Relaxed structures: amorphous SiO2/HfO2 with an oxide layer of 50% Pr and 50% V

Each slab has the added oxide between SiO2 below and HfO2 above. Learned potentials melted, quenched and relaxed it. DFT then relaxed only its middle, for up to 12 steps.

A slab (Hf24O112Pr4Si24V4), relaxed in r2SCAN:
168
Lattice="10.5 0 0 0 10.5 0 0 0 30" pbc="T T F"
O 8.124 0.929 5.398
O 7.974 6.078 5.542
O 9.106 3.44 5.598
O 7.489 8.835 5.615
O 5.513 0.102 5.711
O 0.269 1.223 5.67
Si 9.298 1.867 6.036
Si 7.098 10.354 6.06
O 2.879 0.58 6.21
O 4.642 2.486 6.303
Si 8.251 4.642 6.32
O 5.643 7.14 6.335
Si 7.268 7.373 6.295
O 6.774 4.021 6.52
O 1.047 9.253 6.475
Si 1.318 0.357 6.59
Si 4.408 0.924 6.595
O 4.247 4.987 6.557
O 2.831 7.26 6.654
Si 5.257 3.793 6.989
Si 4.265 6.544 6.977
Si 1.547 7.996 7.381
O 7.22 0.104 7.672
O 9.171 1.807 7.656
O 9.016 5.047 7.71
O 0.276 7.023 7.663
O 8.074 7.434 7.729
O 1.049 0.831 8.127
O 4.71 0.629 8.184
Si 9.333 6.546 8.284
O 5.75 8.758 8.488
O 5.366 3.629 8.602
O 4.401 6.579 8.599
Si 6.03 10.327 8.725
Si 10.263 1.562 8.809
O 2.059 8.61 8.788
O 0.182 3.092 9.196
O 2.837 3.448 9.162
Si 5.15 7.658 9.536
Si 4.332 3.531 9.915
O 9.251 6.376 9.855
Si 1.478 3.419 10.099
O 10.05 0.73 10.178
O 6.403 0.062 10.273
O 6.338 6.946 10.31
Si 2.414 8.68 10.336
Pr 7.528 5.095 10.363
O 4.003 8.359 10.485
O 1.289 4.871 10.76
O 4.408 4.974 10.785
O 1.969 10.124 10.89
O 4.867 2.521 11.012
O 1.467 7.567 11.007
O 1.523 2.201 11.203
Si 0.814 0.697 11.25
Si 1.359 6.156 11.728
Si 6.299 10.256 11.863
O 9.164 4.091 11.99
Si 4.194 5.463 12.322
O 6.96 8.794 12.266
O 4.755 10.291 12.402
O 2.688 5.982 12.624
O 7.717 6.237 12.611
O 5.1 6.796 12.646
O 0.248 0.476 12.728
O 0.035 6.233 12.669
O 7.084 0.794 12.797
Si 6.577 7.376 12.977
V 9.176 5.249 13.14
Pr 5.282 2.324 13.418
O 4.535 4.506 13.538
O 2.886 0.856 13.781
Si 3.913 10.086 13.834
O 7.313 3.738 13.97
O 3.326 8.642 14.067
Hf 1.021 1.533 14.216
O 1.478 3.48 14.296
O 6.532 7.705 14.552
O 9.455 2.062 14.678
O 9.742 4.819 14.697
Pr 7.628 9.914 14.793
O 5.072 10.47 14.952
V 8.104 2.952 15.227
Pr 4.171 6.857 15.153
O 1.792 6.019 15.419
O 6.967 1.656 15.575
V 1.026 4.574 15.559
O 4.384 2.39 15.655
O 0.926 0.843 15.99
O 9.311 9.74 16.612
Si 4.024 3.549 16.694
O 8.111 3.882 16.688
O 4.952 4.886 16.75
O 2.448 3.912 16.805
Hf 5.399 0.864 16.874
O 6.676 9.768 16.878
O 0.117 4.273 17.026
O 3.641 8.247 17.025
Si 0.217 10.428 17.092
O 1.372 9.445 17.581
O 4.531 2.795 18.075
O 3.757 0.339 18.162
Hf 8.814 4.796 18.349
V 3.031 9.155 18.259
O 10.135 0.778 18.369
O 6.841 1.234 18.357
O 7.103 6.122 18.427
Hf 8.037 10.044 18.415
O 10.454 6.129 18.514
Hf 1.468 4.621 18.666
O 3.424 5.444 18.817
Hf 5.478 4.726 18.869
O 7.304 3.784 19.308
O 1.959 2.914 19.519
O 10.078 3.63 19.457
O 9.094 8.509 19.465
O 4.148 8.621 19.507
O 6.705 9.081 19.486
O 1.823 8.135 19.558
Hf 0.137 1.792 20.043
Hf 3.609 1.756 19.954
Hf 0.028 7.322 20.075
Hf 7.205 7.321 20.053
Hf 6.795 2.065 20.186
Hf 3.372 6.929 20.161
O 5.048 3.301 20.343
O 8.662 0.98 20.481
O 5.376 6.156 20.462
O 1.822 0.689 20.57
O 5.25 0.751 20.609
O 1.613 5.795 20.584
O 8.809 6.069 20.573
O 0.004 1.899 22.215
O 3.503 1.906 22.212
O 7.004 1.906 22.214
O 0.007 7.148 22.219
O 3.504 7.157 22.217
O 7.003 7.158 22.219
O 0.006 4.623 22.41
O 3.505 4.631 22.413
O 7.008 4.632 22.407
O 0.004 9.873 22.401
O 3.505 9.879 22.414
O 7.003 9.88 22.413
Hf 1.753 0.493 22.694
Hf 5.254 0.496 22.7
Hf 8.755 0.495 22.695
Hf 1.754 5.744 22.702
Hf 5.256 5.748 22.698
Hf 8.758 5.746 22.701
Hf 0.004 3.155 23.8
Hf 3.503 3.158 23.798
Hf 7.005 3.162 23.797
Hf 0.004 8.41 23.799
Hf 3.504 8.408 23.803
Hf 7.004 8.411 23.804
O 1.753 1.863 24.166
O 5.251 1.868 24.169
O 8.753 1.865 24.167
O 1.752 4.305 24.23
O 5.257 4.308 24.222
O 8.755 4.307 24.227
O 1.757 7.115 24.173
O 5.252 7.117 24.172
O 8.755 7.117 24.172
O 1.749 9.557 24.225
O 5.255 9.559 24.231
O 8.758 9.56 24.223

A slab (Hf24O112Pr4Si24V4), relaxed in r2SCAN:
168
Lattice="10.5 0 0 0 10.5 0 0 0 30" pbc="T T F"
O 7.371 4.934 5.435
O 4.651 5.591 5.407
O 2.756 3.813 5.643
O 6.246 7.569 5.621
O 1.428 1.684 5.682
O 9.384 2.866 5.677
O 9.777 0.232 5.946
Si 6.162 5.963 5.924
O 4.251 1.66 6.109
Si 3.29 5.213 6.226
O 2.093 6.323 6.238
O 6.211 10.37 6.247
Si 10.389 1.69 6.25
Si 2.782 2.344 6.331
O 6.855 2.518 6.287
Si 8.045 3.649 6.263
O 8.3 8.687 6.395
O 0.492 8.458 6.585
Si 6.706 8.83 6.567
Si 5.757 1.38 6.722
Si 9.676 9.382 6.83
Si 1.117 7.121 7.276
O 6.214 5.723 7.529
O 8.59 4.231 7.703
O 3.717 4.89 7.756
O 10.267 6.33 7.762
O 10.495 1.789 7.882
O 2.528 2.356 7.949
O 6.161 8.542 8.064
O 5.701 1.542 8.335
O 9.468 9.701 8.401
Si 9.78 4.975 8.528
O 2.06 7.514 8.547
O 0.676 4.146 8.567
Si 5.046 5.304 8.561
Si 1.121 2.605 8.723
O 5.695 3.978 9.286
Si 6.734 8.529 9.615
Si 5.653 2.42 9.699
O 4.412 6.2 9.761
O 8.296 8.137 9.796
Si 9.406 9.289 9.908
O 9.531 5.266 10.11
Si 1.628 7.832 10.078
O 1.018 2.071 10.232
O 6.459 10 10.235
O 0.27 8.638 10.39
O 6.939 1.987 10.648
O 4.306 2.12 10.572
O 2.712 8.899 10.629
O 6.253 7.469 10.696
O 8.945 0.077 10.756
O 1.421 6.412 10.844
Si 7.397 0.488 11.144
Si 5.051 6.562 11.235
Si 0.146 5.502 11.294
Si 0.944 2.498 11.787
O 0.752 4.107 11.86
Si 3.493 9.076 12.011
O 4.189 0.038 12.146
Si 3.947 1.694 12.104
O 5.41 5.26 12.061
O 4.238 7.654 12.171
O 2.339 1.965 12.421
O 9.881 6.263 12.486
O 10.12 1.887 12.567
O 7.314 0.239 12.724
O 4.824 2.458 13.193
O 2.537 9.16 13.383
O 7.448 6.92 13.521
Pr 6.085 4.206 13.843
Si 8.921 6.378 13.767
Si 9.612 1.5 14.063
O 8.752 4.788 14.325
Pr 7.618 9.143 14.272
O 9.782 10.479 14.526
O 5.02 9.026 14.631
O 8.305 2.204 14.81
V 3.501 9.499 14.804
O 4.85 6.003 14.924
O 9.581 7.365 14.861
O 0.288 2.369 14.965
O 0.808 4.992 14.992
V 10.063 3.997 15.27
O 3.394 0.671 15.532
O 5.663 2.389 16.036
O 2.579 8.707 15.991
Pr 0.961 0.357 16.328
Pr 0.904 7.079 16.263
O 6.909 10.271 16.287
V 4.807 6.174 16.552
V 4.259 1.748 16.689
Hf 7.67 1.569 16.758
O 3.024 5.782 16.848
O 9.708 4.179 16.932
O 3.123 2.906 17.045
O 5.889 4.908 16.991
O 5.46 7.757 16.989
O 10.424 8.933 17.23
O 9.495 1.062 17.269
Hf 6.229 9.323 18.033
O 4.747 0.839 18.154
O 7.368 2.916 18.314
O 0.864 6.005 18.51
Hf 2.798 4.72 18.581
O 7.879 8.329 18.589
O 7.614 0.344 18.698
O 0.915 0.377 18.74
Hf 9.519 9.884 18.725
O 4.52 5.958 18.805
O 8.055 5.508 18.851
Hf 9.877 4.519 18.958
O 1.266 3.443 19.111
Hf 6.16 4.552 19.071
O 4.246 3.489 19.256
O 5.426 8.755 19.744
O 2.592 8.287 19.935
Hf 0.843 1.723 20.137
Hf 7.789 1.841 20.145
O 9.522 2.992 20.137
Hf 8.116 7.049 20.129
O 9.879 8.331 20.093
Hf 4.583 1.75 20.203
Hf 1.036 7.187 20.227
Hf 4.293 7.299 20.254
O 9.597 0.546 20.609
O 6.289 3.169 20.57
O 2.606 5.724 20.596
O 6.277 6.063 20.636
O 6.158 0.634 20.739
O 2.74 1.063 20.655
O 9.779 5.811 20.658
O 0.95 1.795 22.318
O 4.444 1.793 22.312
O 7.953 1.796 22.31
O 0.95 7.043 22.314
O 4.447 7.044 22.314
O 7.951 7.047 22.312
O 0.948 4.521 22.508
O 4.445 4.522 22.503
O 7.947 4.524 22.505
O 0.95 9.77 22.506
O 4.446 9.772 22.51
O 7.95 9.776 22.506
Hf 2.697 0.391 22.803
Hf 6.198 0.39 22.797
Hf 9.701 0.392 22.799
Hf 2.696 5.642 22.799
Hf 6.196 5.641 22.797
Hf 9.697 5.641 22.798
Hf 0.947 3.057 23.9
Hf 4.446 3.056 23.893
Hf 7.947 3.055 23.893
Hf 0.948 8.306 23.897
Hf 4.447 8.305 23.898
Hf 7.949 8.308 23.894
O 2.699 1.768 24.272
O 6.198 1.766 24.263
O 9.698 1.767 24.269
O 2.697 4.209 24.325
O 6.194 4.206 24.319
O 9.695 4.207 24.323
O 2.697 7.016 24.27
O 6.199 7.017 24.266
O 9.698 7.018 24.266
O 2.696 9.458 24.33
O 6.198 9.457 24.323
O 9.698 9.459 24.324

A slab (Hf24O112Pr4Si24V4), relaxed in r2SCAN:
168
Lattice="10.5 0 0 0 10.5 0 0 0 30" pbc="T T F"
O 0.847 8.879 5.289
O 0.932 1.259 5.505
O 0.265 6.257 5.616
O 2.784 7.264 5.631
Si 1.23 7.497 6.059
Si 0.783 10.255 6.14
O 1.045 3.868 6.209
O 5.348 8.243 6.241
O 8.918 4.305 6.278
O 4.71 5.647 6.369
Si 10.377 4.962 6.523
Si 4.135 7.156 6.488
Si 1.398 2.364 6.633
O 9.794 10.191 6.736
O 8.168 1.87 6.859
O 2.973 2.084 6.935
O 4.761 0.127 7.025
O 6.418 3.913 7.056
Si 7.937 3.423 7.233
O 7.31 9.97 7.241
O 2.071 10.156 7.158
Si 5.804 9.42 7.309
Si 8.584 0.428 7.483
Si 3.33 0.616 7.565
Si 5.347 4.935 7.684
O 1.03 7.616 7.689
O 0.608 2.029 8.014
O 3.703 7.353 8.047
O 10.328 5.417 8.085
O 4.253 4.157 8.594
O 5.888 6.121 8.707
O 8.192 3.64 8.806
O 5.713 8.797 8.813
Si 0.256 6.779 8.854
O 9.165 0.664 9.005
Si 4.938 7.411 9.103
O 3.46 0.611 9.172
Si 10.381 1.67 9.417
O 9.685 7.793 9.57
Si 4.302 3.489 10.075
O 1.017 0.877 10.267
O 5.42 2.333 10.295
O 10.022 2.961 10.325
O 1.065 6.512 10.258
Si 2.595 1.199 10.391
Si 8.594 3.778 10.369
O 2.866 2.796 10.456
O 4.507 7.239 10.652
O 8.537 5.319 10.842
Si 0.021 7.584 10.99
O 4.42 4.609 11.237
O 6.921 0.331 11.406
O 7.676 2.898 11.369
O 0.919 8.891 11.385
Si 6.408 1.899 11.56
O 7.442 8.034 11.6
O 2.982 0.493 11.813
Si 4.851 6.124 11.8
Si 8.025 6.427 12.03
O 6.399 5.962 12.132
O 9.634 7.123 12.196
Si 7.278 9.481 12.27
V 1.676 9.97 12.484
O 5.668 2.256 12.964
O 3.871 6.187 13.088
O 8.66 9.632 13.124
O 0.465 0.44 13.234
O 6.043 9.499 13.348
O 0.596 4.634 13.54
O 8.382 5.67 13.547
Pr 3.752 3.764 13.642
O 2.327 9.064 13.656
Si 9.507 0.2 13.991
O 8.73 1.564 13.997
V 9.878 5.281 14.395
O 5.703 4.507 14.783
Si 5.856 9.575 14.913
Pr 7.088 2.57 14.986
Pr 2.726 7.1 14.97
O 0.021 6.678 15.204
O 9.819 9.927 15.438
O 3.447 2.314 15.507
O 4.366 9.223 15.522
O 5.903 0.602 15.575
O 9.263 4.082 15.599
O 2.867 4.865 15.59
O 6.826 8.542 15.675
O 0.256 1.744 15.858
O 4.846 6.775 16.017
Si 5.712 5.424 16.111
Hf 3.955 0.614 16.476
O 2.034 10.474 16.548
Pr 8.968 7.897 16.571
V 0.412 0.349 16.761
O 7.183 5.806 16.776
Hf 3.192 3.657 17.095
O 8.113 1.835 17.161
Hf 9.735 3.052 17.245
O 2.221 7.862 17.181
O 5.15 4.41 17.3
Hf 5.53 8.264 17.414
O 1.247 3.429 17.829
O 4.252 1.966 17.925
O 10.296 9.298 17.915
O 7.077 9.321 18.078
O 4.41 9.803 18.136
O 10.46 6.777 18.201
O 0.156 1.251 18.31
O 8.959 4.342 18.593
O 5.437 6.633 18.602
V 1.404 7.838 18.609
Hf 7.069 0.822 18.68
Hf 6.94 4.913 18.726
O 6.573 2.866 19.066
O 3.214 4.035 19.344
O 2.317 6.697 19.51
O 1.923 9.401 19.465
O 8.501 0.434 19.821
Hf 1.442 2.796 19.78
O 7.864 6.318 19.775
Hf 4.72 2.736 19.921
Hf 10.244 10.044 19.875
Hf 9.758 6.049 19.961
Hf 4.183 6.275 20.088
Hf 3.792 10.026 20.096
O 3.024 1.481 20.172
O 5.55 0.806 20.292
O 0.01 8.011 20.445
O 0.51 4.465 20.511
O 5.522 4.687 20.464
O 4.673 8.179 20.466
O 0.547 1.181 20.65
O 4.333 2.834 22.168
O 9.58 2.832 22.164
O 4.328 6.326 22.17
O 9.577 6.326 22.171
O 4.331 9.825 22.171
O 9.58 9.823 22.169
O 1.606 2.829 22.364
O 6.857 2.827 22.36
O 1.603 6.328 22.373
O 6.854 6.326 22.367
O 1.605 9.825 22.367
O 6.855 9.826 22.364
Hf 0.494 1.077 22.651
Hf 5.743 1.077 22.653
Hf 0.49 4.577 22.657
Hf 5.74 4.576 22.652
Hf 0.491 8.077 22.66
Hf 5.74 8.075 22.654
Hf 8.328 2.828 23.748
Hf 3.078 2.828 23.752
Hf 3.077 6.326 23.756
Hf 8.326 6.325 23.755
Hf 3.076 9.825 23.755
Hf 8.326 9.825 23.752
O 4.371 1.079 24.123
O 9.619 1.079 24.118
O 4.369 4.576 24.126
O 9.619 4.576 24.128
O 4.368 8.076 24.125
O 9.618 8.077 24.13
O 1.931 1.078 24.178
O 7.18 1.079 24.177
O 1.928 4.575 24.183
O 7.178 4.575 24.177
O 1.928 8.079 24.187
O 7.178 8.077 24.18
